Relaxed structures: Fm-3m Li2S(110) on I-42d CuGaS2(101)

4 cells of Li2S(110) on 3 of CuGaS2(101), with [1-11] along [1-3-1]; the film is strained by +3.6% and −0.6% in the plane and −0.6% along its normal. The learned potential PET-MAD placed the film on the substrate, for up to three pairs of terminations. DFT then relaxed up to 6 Å on each side of the interface, with the rest of the substrate held and the rest of the film rigid, and the same atoms of each slab alone.

The interface (30 Cu, 30 Ga, 72 Li and 96 S atoms), relaxed in r2SCAN+rVV10:
228
Lattice="7.9583 5.8653 0 -7.9583 5.8653 0 0 0 53.76" pbc="T T F"
S -1.647 1.563 6.791
S -4.299 7.428 6.791
S 1.006 7.428 6.791
Cu -0.073 0.267 7.346
Cu -2.726 6.132 7.346
Cu 2.58 6.132 7.346
Cu -0.305 2.854 7.998
Cu -2.958 8.719 7.998
Cu 2.348 8.719 7.998
S -6.537 4.95 8.297
S -1.231 4.95 8.297
S 4.074 4.95 8.297
Ga -5.22 6.821 8.749
Ga 0.085 6.821 8.749
Ga 5.391 6.821 8.749
S 1.361 2.685 9.454
S -1.292 8.55 9.454
S 4.013 8.55 9.454
Ga -2.66 4.486 10.043
Ga 2.645 4.486 10.043
Ga -0.008 10.351 10.043
S -3.987 6.245 10.628
S 1.318 6.245 10.628
S 6.624 6.245 10.628
Cu 0.001 2.138 11.205
Cu -2.652 8.004 11.205
Cu 2.654 8.004 11.205
S -1.324 3.899 11.805
S 3.982 3.899 11.805
S 1.329 9.764 11.805
Cu -5.306 5.665 12.396
Cu 0 5.665 12.396
Cu 5.306 5.665 12.396
S 1.326 1.565 12.985
S -1.326 7.43 12.985
S 3.979 7.43 12.985
Ga -2.653 3.332 13.579
Ga 2.653 3.332 13.579
Ga 0 9.197 13.579
S -3.982 5.098 14.171
S 1.324 5.098 14.171
S 6.629 5.098 14.171
Ga 0 0.999 14.762
Ga -2.653 6.865 14.762
Ga 2.653 6.865 14.762
S -1.326 2.767 15.356
S -3.979 8.632 15.356
S 1.326 8.632 15.356
Cu -5.306 4.532 15.945
Cu 0 4.532 15.945
Cu 5.306 4.532 15.945
S -6.629 6.298 16.537
S -1.324 6.298 16.537
S 3.982 6.298 16.537
Cu -2.653 2.199 17.128
Cu 2.653 2.199 17.128
Cu 0 8.065 17.128
S -3.979 3.964 17.717
S 1.326 3.964 17.717
S -1.326 9.83 17.717
Ga -2.653 5.732 18.311
Ga 2.653 5.732 18.311
Ga 0 11.597 18.311
S -1.329 1.633 18.902
S -3.982 7.498 18.902
S 1.324 7.498 18.902
Ga 0 3.399 19.494
Ga -2.653 9.264 19.494
Ga 2.653 9.264 19.494
S -6.632 5.166 20.088
S -1.326 5.166 20.088
S 3.979 5.166 20.088
Cu -5.306 6.931 20.677
Cu 0 6.932 20.677
Cu 5.306 6.931 20.677
S 1.329 2.832 21.268
S -1.324 8.698 21.268
S 3.982 8.698 21.268
Cu -2.653 4.599 21.86
Cu 2.653 4.599 21.86
Cu 0 10.464 21.86
S -3.979 6.364 22.449
S 1.326 6.364 22.449
S 6.632 6.364 22.449
Ga 0 2.266 23.043
Ga -2.653 8.131 23.043
Ga 2.653 8.131 23.043
S -1.329 4.032 23.634
S 3.977 4.032 23.634
S 1.324 9.898 23.634
Ga -5.312 5.807 24.209
Ga -0.006 5.796 24.209
Ga 5.306 5.803 24.212
S 1.308 1.693 24.844
S -1.303 7.575 24.804
S 3.995 7.579 24.804
Cu 2.661 3.445 25.404
Cu 0.001 9.348 25.412
Cu -2.563 3.416 25.491
S -3.932 5.223 25.932
S 1.291 5.18 25.973
S 6.669 5.281 25.963
Cu 2.571 6.987 26.468
Cu -2.594 6.954 26.576
Cu 0.007 1.178 26.683
S -3.886 8.751 27.109
S 1.356 8.789 27.167
S -1.376 2.858 27.393
Ga -5.338 4.787 27.649
Ga 5.312 4.709 27.693
Ga 0.023 4.651 27.807
S 3.85 6.373 28.231
S -6.548 6.507 28.438
S -1.27 6.452 28.359
Ga 2.828 2.371 28.926
Ga 0.02 8.269 28.946
Ga -3.002 2.297 29.006
S -4.056 4.267 29.448
S -1.216 10.155 29.378
S 1.503 4.18 29.461
Li -2.462 5.881 30.363
Li 2.665 6.1 30.484
S -3.897 7.74 30.921
Li -5.831 6.062 31.014
S 0.748 7.719 31.032
Li 6.646 5.961 31.206
Li 2.731 9.001 31.216
S 4.756 7.527 31.272
Li -1.721 8.868 31.26
Li -1.261 3.086 31.356
Li 2.071 3.128 31.503
S 0.394 1.599 31.644
Li 0.44 6.089 32.916
S -1.587 4.752 33.026
Li -3.624 6.125 33.094
Li 0.488 9.068 33.106
Li -3.442 3.224 33.203
Li 4.302 3.231 33.187
S -5.491 4.609 33.154
S 2.403 4.677 33.219
Li 4.434 6.024 33.169
S -1.579 10.377 33.196
Li 0.385 3.18 33.388
Li -7.521 6.011 33.369
Li -1.542 6.104 35.078
Li 2.391 6.111 35.142
S -3.562 7.557 35.115
S 0.435 7.564 35.103
S 4.421 7.564 35.143
Li 2.424 9.019 35.138
Li -1.578 3.155 35.2
Li 2.419 3.168 35.191
Li -5.515 6.094 35.173
Li 6.377 6.078 35.178
Li -1.552 8.991 35.153
S 0.417 1.691 35.279
Li -3.551 3.163 37.157
Li 0.428 3.163 37.157
S -5.541 4.63 37.157
S -1.562 4.63 37.157
S 2.417 4.63 37.157
Li -7.53 6.096 37.157
Li -3.551 6.096 37.157
Li 0.428 6.096 37.157
Li 4.407 6.096 37.157
Li -3.551 9.028 37.157
Li 0.428 9.028 37.157
S -1.562 10.495 37.157
S 0.428 1.697 39.146
Li -1.562 3.163 39.146
Li 2.417 3.163 39.146
Li -5.541 6.096 39.146
Li -1.562 6.096 39.146
Li 2.417 6.096 39.146
Li 6.397 6.096 39.146
S -3.551 7.562 39.146
S 0.428 7.562 39.146
S 4.407 7.562 39.146
Li -1.562 9.028 39.146
Li 2.417 9.028 39.146
Li -3.551 3.163 41.135
Li 0.428 3.163 41.135
S -5.541 4.63 41.135
S -1.562 4.63 41.135
S 2.417 4.63 41.135
Li -7.53 6.096 41.135
Li -3.551 6.096 41.135
Li 0.428 6.096 41.135
Li 4.407 6.096 41.135
Li -3.551 9.028 41.135
Li 0.428 9.028 41.135
S -1.562 10.495 41.135
S 0.429 1.697 43.092
Li -1.562 3.162 43.114
Li 2.418 3.162 43.114
Li -5.539 6.098 43.115
Li -1.56 6.098 43.115
Li 2.42 6.098 43.115
Li 6.399 6.098 43.115
S -3.55 7.562 43.092
S 0.429 7.562 43.092
S 4.408 7.562 43.092
Li -1.562 9.027 43.114
Li 2.418 9.027 43.114
Li -3.551 3.147 45.088
Li 0.428 3.147 45.088
S -5.54 4.63 45.147
S -1.56 4.63 45.147
S 2.419 4.63 45.147
Li -7.531 6.113 45.086
Li -3.552 6.113 45.086
Li 0.427 6.113 45.086
Li 4.407 6.113 45.086
Li -3.551 9.012 45.088
Li 0.428 9.012 45.088
S -1.56 10.495 45.147
S 0.431 1.697 47.031
Li -1.56 2.993 46.984
Li 2.419 2.993 46.984
Li -5.539 6.265 46.988
Li -1.559 6.265 46.988
Li 2.42 6.265 46.988
Li 6.399 6.265 46.988
S -3.548 7.562 47.031
S 0.432 7.562 47.031
S 4.411 7.562 47.031
Li -1.56 8.859 46.984
Li 2.419 8.859 46.984

The strained slab of Fm-3m Li2S(110) alone (72 Li and 36 S atoms), relaxed in r2SCAN+rVV10:
108
Lattice="7.9583 5.8653 0 -7.9583 5.8653 0 0 0 28.8" pbc="T T F"
S 0.432 1.7 6.516
S -3.544 7.564 6.518
S 0.433 7.565 6.516
S 4.415 7.565 6.516
Li -1.558 2.999 6.565
Li 2.421 2.997 6.569
Li -5.537 6.267 6.561
Li -1.557 6.268 6.562
Li 2.422 6.267 6.561
Li 6.401 6.264 6.561
Li -1.558 8.863 6.563
Li 2.421 8.863 6.563
S -5.538 4.634 8.401
S -1.559 4.635 8.4
S 2.42 4.633 8.4
S -1.559 10.498 8.4
Li -3.548 3.154 8.458
Li 0.43 3.156 8.457
Li -7.53 6.112 8.458
Li -3.55 6.113 8.459
Li 0.43 6.112 8.458
Li 4.407 6.111 8.457
Li -3.546 9.02 8.46
Li 0.431 9.018 8.458
Li -1.561 3.164 10.433
Li 2.417 3.164 10.432
Li -5.54 6.099 10.431
Li -1.56 6.102 10.432
Li 2.419 6.102 10.432
Li 6.398 6.101 10.432
Li -1.561 9.032 10.432
Li 2.417 9.033 10.431
S 0.429 1.7 10.455
S -3.55 7.566 10.454
S 0.429 7.566 10.455
S 4.409 7.566 10.455
Li -3.551 3.167 12.41
Li 0.428 3.167 12.41
S -5.541 4.633 12.41
S -1.562 4.633 12.41
S 2.417 4.633 12.41
Li -7.531 6.099 12.41
Li -3.552 6.099 12.41
Li 0.428 6.099 12.41
Li 4.407 6.099 12.41
Li -3.551 9.032 12.41
Li 0.428 9.032 12.41
S -1.562 10.498 12.41
S 0.428 1.7 14.399
Li -1.562 3.167 14.399
Li 2.417 3.167 14.399
Li -5.541 6.099 14.399
Li -1.562 6.099 14.399
Li 2.417 6.099 14.399
Li 6.396 6.099 14.399
S -3.552 7.566 14.399
S 0.428 7.566 14.399
S 4.407 7.566 14.399
Li -1.562 9.032 14.399
Li 2.417 9.032 14.399
Li -3.551 3.167 16.388
Li 0.428 3.167 16.388
S -5.541 4.633 16.388
S -1.562 4.633 16.388
S 2.417 4.633 16.388
Li -7.531 6.099 16.388
Li -3.552 6.099 16.388
Li 0.428 6.099 16.388
Li 4.407 6.099 16.388
Li -3.551 9.032 16.388
Li 0.428 9.032 16.388
S -1.562 10.498 16.388
S 0.429 1.7 18.345
S -3.55 7.566 18.345
S 0.429 7.566 18.345
S 4.408 7.566 18.345
Li -1.562 3.166 18.367
Li 2.417 3.166 18.367
Li -5.539 6.102 18.368
Li -1.56 6.102 18.368
Li 2.419 6.102 18.368
Li 6.399 6.102 18.368
Li -1.562 9.031 18.367
Li 2.417 9.031 18.367
Li -3.551 3.151 20.341
Li 0.428 3.151 20.341
Li -7.531 6.116 20.339
Li -3.552 6.116 20.339
Li 0.427 6.116 20.339
Li 4.406 6.116 20.339
Li -3.551 9.016 20.341
Li 0.428 9.016 20.341
S -5.54 4.633 20.399
S -1.561 4.633 20.399
S 2.418 4.633 20.399
S -1.561 10.499 20.399
Li -1.56 2.997 22.237
Li 2.419 2.997 22.237
Li -5.539 6.268 22.241
Li -1.56 6.268 22.241
Li 2.419 6.268 22.241
Li 6.399 6.268 22.241
Li -1.56 8.862 22.237
Li 2.419 8.862 22.237
S 0.431 1.7 22.284
S -3.548 7.565 22.284
S 0.431 7.565 22.284
S 4.41 7.565 22.284

The interface (30 Cu, 30 Ga, 72 Li and 96 S atoms), relaxed in r2SCAN+rVV10:
228
Lattice="7.9583 5.8653 0 -7.9583 5.8653 0 0 0 53.76" pbc="T T F"
S -6.631 5.031 6.814
S -1.326 5.031 6.814
S 3.98 5.031 6.814
S 1.266 2.735 7.802
S -1.387 8.601 7.802
S 3.919 8.601 7.802
Ga -5.686 6.636 7.94
Ga -0.381 6.636 7.94
Ga 4.925 6.636 7.94
Ga -2.661 4.394 8.494
Ga 2.645 4.394 8.494
Ga -0.008 10.259 8.494
S -3.904 6.236 9.223
S 1.401 6.236 9.223
S 6.707 6.236 9.223
Cu 0.099 2.175 9.683
Cu -2.554 8.04 9.683
Cu 2.752 8.04 9.683
S -1.339 3.873 10.324
S 3.967 3.873 10.324
S 1.314 9.738 10.324
Cu -5.339 5.646 10.905
Cu -0.033 5.646 10.905
Cu 5.272 5.646 10.905
S 1.327 1.569 11.517
S -1.326 7.435 11.517
S 3.98 7.435 11.517
Ga -2.653 3.332 12.106
Ga 2.653 3.332 12.106
Ga 0 9.197 12.106
S -3.982 5.098 12.698
S 1.324 5.098 12.698
S 6.629 5.098 12.698
Ga 0 0.999 13.289
Ga -2.653 6.865 13.289
Ga 2.653 6.865 13.289
S -1.326 2.767 13.883
S -3.979 8.632 13.883
S 1.326 8.632 13.883
Cu -5.306 4.532 14.472
Cu 0 4.532 14.472
Cu 5.306 4.532 14.472
S -6.629 6.298 15.064
S -1.324 6.298 15.064
S 3.982 6.298 15.064
Cu -2.653 2.199 15.655
Cu 2.653 2.199 15.655
Cu 0 8.065 15.655
S -3.979 3.964 16.245
S 1.326 3.964 16.245
S -1.326 9.83 16.245
Ga -2.653 5.732 16.838
Ga 2.653 5.732 16.838
Ga 0 11.597 16.838
S -1.329 1.633 17.43
S -3.982 7.498 17.43
S 1.324 7.498 17.43
Ga 0 3.399 18.021
Ga -2.653 9.264 18.021
Ga 2.653 9.264 18.021
S -6.632 5.166 18.615
S -1.326 5.166 18.615
S 3.979 5.166 18.615
Cu -5.306 6.931 19.204
Cu 0 6.932 19.204
Cu 5.306 6.931 19.204
S 1.329 2.832 19.796
S -1.324 8.698 19.796
S 3.982 8.698 19.796
Cu -2.653 4.599 20.387
Cu 2.653 4.599 20.387
Cu 0 10.464 20.387
S -3.979 6.364 20.977
S 1.326 6.364 20.977
S 6.632 6.364 20.977
Ga 0 2.266 21.57
Ga -2.653 8.131 21.57
Ga 2.653 8.131 21.57
S -1.329 4.032 22.162
S 3.977 4.032 22.162
S 1.324 9.898 22.162
Ga -5.306 5.798 22.753
Ga 0 5.798 22.753
Ga 5.306 5.799 22.753
S 1.326 1.701 23.347
S -1.326 7.566 23.347
S 3.979 7.566 23.347
Cu -2.653 3.466 23.936
Cu 2.653 3.466 23.936
Cu 0 9.331 23.936
S 1.333 5.224 24.524
S -3.942 5.252 24.505
S 6.64 5.257 24.506
Cu -2.629 7.013 25.148
Cu 0.061 1.115 25.179
Cu 2.732 6.928 25.174
S 1.423 8.752 25.616
S -1.352 2.837 25.684
S -3.991 8.766 25.703
Ga 5.252 4.687 26.229
Ga -5.242 4.647 26.275
Ga -0.016 4.612 26.259
S -1.299 6.404 26.905
S -6.471 6.478 26.909
S 3.889 6.341 27.071
Ga 0.107 8.154 27.368
Ga -2.649 2.241 27.492
Ga 2.796 2.372 27.606
S -1.142 10.036 27.78
S -3.847 4.146 28.027
S 1.232 4.053 28.096
Cu -0.284 0.334 28.161
Cu 2.466 5.811 28.947
Cu -2.417 5.87 28.852
Cu -0.754 3.87 29.226
S 1.208 7.733 29.263
S -3.776 7.755 29.322
S -1.508 1.719 29.389
Cu 2.458 9.545 29.432
Cu -2.235 9.326 29.53
Li 4.636 6.25 30.937
S -1.567 5.054 30.987
Li 0.285 0.299 31.054
Li -3.46 3.505 31.103
Li 0.503 6.338 31.078
Li 0.66 3.492 31.197
S 2.524 4.965 31.201
Li -3.752 6.336 31.197
Li 0.423 9.185 31.169
S -5.609 4.859 31.31
S -1.592 10.481 31.346
Li 4.225 3.369 31.368
S 0.421 1.936 33.049
S 4.462 7.816 33.048
Li -1.541 3.382 33.083
Li 6.372 6.263 33.142
Li -1.553 6.356 33.108
Li 2.484 6.362 33.108
Li 2.426 3.404 33.218
Li -5.593 6.322 33.198
S -3.595 7.737 33.227
S 0.449 7.744 33.168
Li -1.566 9.144 33.245
Li 2.418 9.22 33.157
Li 0.418 0.441 35.135
Li -3.534 3.376 35.099
Li 0.422 3.381 35.121
S -1.552 4.837 35.093
S 2.429 4.854 35.145
Li 0.443 6.305 35.12
Li 4.421 6.326 35.116
Li 0.442 9.239 35.139
Li 4.405 3.387 35.166
S -5.545 4.837 35.159
S 6.401 4.85 35.163
Li -3.554 6.284 35.151
S 0.433 1.911 37.129
Li -1.557 3.378 37.129
Li 2.423 3.378 37.129
Li -5.536 6.311 37.129
Li -1.557 6.311 37.129
Li 2.423 6.311 37.129
Li 6.402 6.311 37.129
S -3.546 7.777 37.129
S 0.433 7.777 37.129
S 4.412 7.777 37.129
Li -1.557 9.243 37.129
Li 2.423 9.243 37.129
Li 0.433 0.445 39.118
Li -3.546 3.378 39.118
Li 0.433 3.378 39.118
Li 4.412 3.378 39.118
S -5.536 4.844 39.118
S -1.557 4.844 39.118
S 2.423 4.844 39.118
S 6.402 4.844 39.118
Li -3.546 6.311 39.118
Li 0.433 6.311 39.118
Li 4.412 6.311 39.118
Li 0.433 9.243 39.118
S 0.433 1.911 41.107
Li -1.557 3.378 41.107
Li 2.423 3.378 41.107
Li -5.536 6.311 41.107
Li -1.557 6.311 41.107
Li 2.423 6.311 41.107
Li 6.402 6.311 41.107
S -3.546 7.777 41.107
S 0.433 7.777 41.107
S 4.412 7.777 41.107
Li -1.557 9.243 41.107
Li 2.423 9.243 41.107
Li 0.433 0.444 43.086
Li -3.544 3.38 43.087
Li 0.435 3.38 43.087
Li 4.414 3.38 43.087
S -5.535 4.844 43.064
S -1.555 4.844 43.064
S 2.424 4.844 43.064
S 6.403 4.844 43.064
Li -3.546 6.309 43.086
Li 0.433 6.309 43.086
Li 4.412 6.309 43.086
Li 0.435 9.245 43.087
S 0.434 1.912 45.119
Li -1.557 3.395 45.058
Li 2.422 3.395 45.058
Li -5.536 6.294 45.06
Li -1.556 6.294 45.06
Li 2.423 6.294 45.06
Li 6.402 6.294 45.06
S -3.545 7.777 45.119
S 0.434 7.777 45.119
S 4.413 7.777 45.119
Li -1.557 9.26 45.058
Li 2.422 9.26 45.058
Li -3.544 3.547 46.96
Li 0.435 3.547 46.96
Li 4.415 3.547 46.96
S -5.532 4.844 47.003
S -1.553 4.844 47.003
S 2.426 4.844 47.003
S 6.405 4.844 47.003
Li -7.524 6.141 46.956
Li -3.544 6.141 46.956
Li 0.435 6.141 46.956
Li 4.414 6.141 46.956
Li 0.435 9.412 46.96
